Relaxed structures: RbNaCdO2

Films of RbNaCdO2 with (001) faces were cut to different thicknesses. Each has the bulk's composition, and bare surfaces. Indices refer to the conventional cell of the ordered crystal (C2/c). The in-plane lattice was held at the bulk's, and all atoms relaxed.

RbNaCdO2 (C2/c), relaxed in HSE06:
{"group": "C2/c", "cell": {"a": 7.432, "b": 10.118, "c": 6.075, "beta": 127.55}, "sites": [["Cd", "4e", 0, 0.4932, 0.75], ["Na", "4e", 0, 0.2246, 0.25], ["O", "8f", 0.1801, 0.3798, 0.6304], ["Rb", "4e", 0, 0.1377, 0.75]]}

RbNaCdO2 (C2/c), relaxed in PBEsol:
{"group": "C2/c", "cell": {"a": 7.443, "b": 10.018, "c": 6.044, "beta": 127.78}, "sites": [["Cd", "4e", 0, 0.257, 0.75], ["Na", "4e", 0, 0.0263, 0.25], ["O", "8f", 0.2028, 0.1285, 0.1334], ["Rb", "4e", 0, 0.3886, 0.25]]}

RbNaCdO2 (C2/c), relaxed in r2SCAN:
{"group": "C2/c", "cell": {"a": 7.399, "b": 10.082, "c": 6.065, "beta": 127.47}, "sites": [["Cd", "4e", 0, 0.2567, 0.75], ["Na", "4e", 0, 0.025, 0.25], ["O", "8f", 0.2004, 0.1283, 0.1303], ["Rb", "4e", 0, 0.3878, 0.25]]}

RbNaCdO2 (C2/c), relaxed in r2SCAN+D3(BJ)-ATM:
{"group": "C2/c", "cell": {"a": 7.384, "b": 10.016, "c": 6.04, "beta": 127.53}, "sites": [["Cd", "4e", 0, 0.2568, 0.75], ["Na", "4e", 0, 0.0252, 0.25], ["O", "8f", 0.2006, 0.128, 0.1316], ["Rb", "4e", 0, 0.3876, 0.25]]}

The (001) surface of RbNaCdO2 (C2/c), 4.8 Å film, relaxed in HSE06:
10
Lattice="6.2772 -0.0343 0 -1.845 6 0 0 0 16.5031" pbc="T T F"
Rb 2.41 2.386 6.625
Na -0.502 3.604 7.082
O 1.271 4.829 7.244
Cd 4.757 -0.017 7.836
O 0.001 1.522 7.764
Cd 1.543 0.014 8.667
O 4.454 4.474 8.739
O 3.184 1.167 9.259
Na 4.957 2.393 9.421
Rb 2.045 3.61 9.878

The (001) surface of RbNaCdO2 (C2/c), 4.8 Å film, relaxed in PBEsol:
10
Lattice="6.24 0.0004 0 -1.8011 5.9744 0 0 0 16.5031" pbc="T T F"
Rb 2.409 1.997 6.623
O 1.677 4.544 7.02
Na -0.301 3.714 7.163
Cd 3.158 5.81 7.386
O -0.127 1.49 7.658
O 4.588 4.516 8.845
Cd 1.304 0.195 9.117
Na 4.763 2.292 9.34
O 2.784 1.462 9.483
Rb 2.053 4.009 9.88

The (001) surface of RbNaCdO2 (C2/c), 4.8 Å film, relaxed in r2SCAN:
10
Lattice="6.2525 -0.0353 0 -1.8389 5.9761 0 0 0 16.5031" pbc="T T F"
Rb 2.442 2.382 6.65
Na -0.512 3.586 7.048
O 1.246 4.832 7.219
Cd 4.738 -0.004 7.843
O 0.024 1.54 7.797
Cd 1.537 -0.001 8.66
O 4.413 4.431 8.706
O 3.19 1.14 9.284
Na 4.949 2.385 9.455
Rb 1.994 3.589 9.853

The (001) surface of RbNaCdO2 (C2/c), 4.8 Å film, relaxed in r2SCAN+D3(BJ)-ATM:
10
Lattice="6.222 -0.023 0 -1.8183 5.9504 0 0 0 16.5031" pbc="T T F"
Rb 2.435 2.37 6.648
Na -0.513 3.578 7.045
O 1.243 4.823 7.207
Cd 4.716 0.006 7.836
O 0.027 1.538 7.786
Cd 1.529 0.001 8.667
O 4.4 4.42 8.717
O 3.184 1.135 9.296
Na 4.94 2.38 9.459
Rb 1.991 3.588 9.855

The (001) surface of RbNaCdO2 (C2/c), 7.2 Å film, relaxed in HSE06:
15
Lattice="6.2772 -0.0343 0 -1.845 6 0 0 0 18.8921" pbc="T T F"
Rb 2.52 1.795 6.451
O 1.982 4.494 6.588
Na -0.048 3.73 7.128
Cd 3.536 5.677 7.069
O -0.048 1.51 7.622
O 4.818 4.529 8.684
Cd 0.969 0.467 9.446
Na 4.755 2.284 9.446
Rb 2.057 4.289 9.446
O 2.624 1.575 10.208
O -0.323 1.14 11.27
Na 3.829 0.464 11.764
Cd 1.154 2.471 11.824
O 1.839 4.3 12.304
Rb 4.578 4.565 12.441

The (001) surface of RbNaCdO2 (C2/c), 7.2 Å film, relaxed in PBEsol:
15
Lattice="6.24 0.0004 0 -1.8011 5.9744 0 0 0 18.8921" pbc="T T F"
Rb 2.528 1.795 6.529
O 2.009 4.482 6.621
Na -0.048 3.747 7.114
Cd 3.523 5.708 7.092
O -0.028 1.51 7.618
O 4.804 4.535 8.722
Cd 0.993 0.451 9.446
Na 4.761 2.288 9.446
Rb 2.068 4.289 9.446
O 2.622 1.598 10.17
O -0.316 1.123 11.274
Na 3.777 0.496 11.778
Cd 1.129 2.486 11.801
O 1.866 4.29 12.271
Rb 4.588 4.568 12.363

The (001) surface of RbNaCdO2 (C2/c), 7.2 Å film, relaxed in r2SCAN:
15
Lattice="6.2525 -0.0353 0 -1.8389 5.9761 0 0 0 18.8921" pbc="T T F"
Rb 2.564 1.78 6.534
O 1.957 4.498 6.596
Na -0.063 3.723 7.097
Cd 3.525 5.666 7.075
O -0.038 1.523 7.639
O 4.796 4.489 8.694
Cd 0.979 0.455 9.446
Na 4.749 2.264 9.446
Rb 2.008 4.3 9.446
O 2.632 1.576 10.198
O -0.337 1.12 11.253
Na 3.802 0.474 11.795
Cd 1.139 2.454 11.817
O 1.804 4.292 12.296
Rb 4.582 4.496 12.358

The (001) surface of RbNaCdO2 (C2/c), 7.2 Å film, relaxed in r2SCAN+D3(BJ)-ATM:
15
Lattice="6.222 -0.023 0 -1.8183 5.9504 0 0 0 18.8921" pbc="T T F"
Rb 2.568 1.774 6.559
O 1.949 4.488 6.599
Na -0.061 3.707 7.096
Cd 3.521 5.646 7.08
O -0.036 1.517 7.642
O 4.781 4.476 8.705
Cd 0.975 0.455 9.446
Na 4.731 2.264 9.446
Rb 1.991 4.3 9.446
O 2.628 1.578 10.187
O -0.334 1.117 11.251
Na 3.784 0.486 11.796
Cd 1.144 2.446 11.812
O 1.798 4.286 12.293
Rb 4.576 4.476 12.333

The (001) surface of RbNaCdO2 (C2/c), 9.6 Å film, relaxed in HSE06:
20
Lattice="6.2772 -0.0343 0 -1.845 6 0 0 0 21.2811" pbc="T T F"
Rb 2.219 1.968 6.339
O 1.685 4.606 6.657
Cd 3.232 5.796 7.131
Na -0.348 3.919 7.17
O -0.326 1.676 7.524
O 4.523 4.736 8.747
Cd 0.701 0.797 9.339
Na 4.467 2.395 9.351
Rb 1.676 4.489 9.595
O 2.624 1.309 10.16
O -0.374 1.72 11.121
Rb -1.27 4.54 11.686
Na 4.06 0.6 11.93
Cd 1.55 2.232 11.942
O 2.159 4.259 12.534
O 2.576 1.353 13.757
Cd 3.45 3.199 14.15
Na 0.753 5.11 14.111
O -1.279 4.423 14.624
Rb 0.031 1.061 14.942

The (001) surface of RbNaCdO2 (C2/c), 9.6 Å film, relaxed in PBEsol:
20
Lattice="6.24 0.0004 0 -1.8011 5.9744 0 0 0 21.2811" pbc="T T F"
Rb 2.223 1.946 6.428
O 1.705 4.573 6.711
Na -0.357 3.926 7.16
Cd 3.211 5.814 7.165
O -0.327 1.671 7.53
O 4.507 4.744 8.782
Cd 0.693 0.787 9.352
Na 4.448 2.421 9.358
Rb 1.67 4.482 9.602
O 2.623 1.304 10.149
O -0.369 1.73 11.132
Rb -1.217 4.526 11.679
Na 4.046 0.613 11.923
Cd 1.56 2.246 11.929
O 2.186 4.265 12.499
O 2.58 1.362 13.751
Cd 3.481 3.194 14.116
Na 0.81 5.082 14.121
O -1.252 4.435 14.57
Rb 0.031 1.088 14.853

The (001) surface of RbNaCdO2 (C2/c), 9.6 Å film, relaxed in r2SCAN:
20
Lattice="6.2525 -0.0353 0 -1.8389 5.9761 0 0 0 21.2811" pbc="T T F"
Rb 2.252 1.926 6.424
O 1.651 4.592 6.67
Na -0.384 3.911 7.131
Cd 3.2 5.783 7.144
O -0.34 1.69 7.543
O 4.494 4.7 8.752
Cd 0.685 0.785 9.347
Na 4.456 2.399 9.367
Rb 1.627 4.444 9.578
O 2.623 1.294 10.148
O -0.382 1.723 11.133
Rb -1.225 4.548 11.703
Na 4.037 0.582 11.915
Cd 1.556 2.231 11.934
O 2.16 4.258 12.529
O 2.581 1.326 13.738
Cd 3.454 3.174 14.137
Na 0.786 5.082 14.15
O -1.249 4.4 14.611
Rb -0.011 1.09 14.857

The (001) surface of RbNaCdO2 (C2/c), 9.6 Å film, relaxed in r2SCAN+D3(BJ)-ATM:
20
Lattice="6.222 -0.023 0 -1.8183 5.9504 0 0 0 21.2811" pbc="T T F"
Rb 2.25 1.921 6.45
O 1.636 4.587 6.676
Na -0.39 3.9 7.136
Cd 3.185 5.772 7.156
O -0.344 1.69 7.553
O 4.469 4.689 8.767
Cd 0.676 0.784 9.353
Na 4.434 2.407 9.378
Rb 1.615 4.424 9.577
O 2.616 1.285 10.141
O -0.38 1.725 11.14
Rb -1.197 4.536 11.704
Na 4.024 0.579 11.903
Cd 1.56 2.226 11.928
O 2.17 4.248 12.514
O 2.58 1.32 13.728
Cd 3.454 3.165 14.125
Na 0.808 5.06 14.145
O -1.219 4.373 14.605
Rb -0.015 1.088 14.831
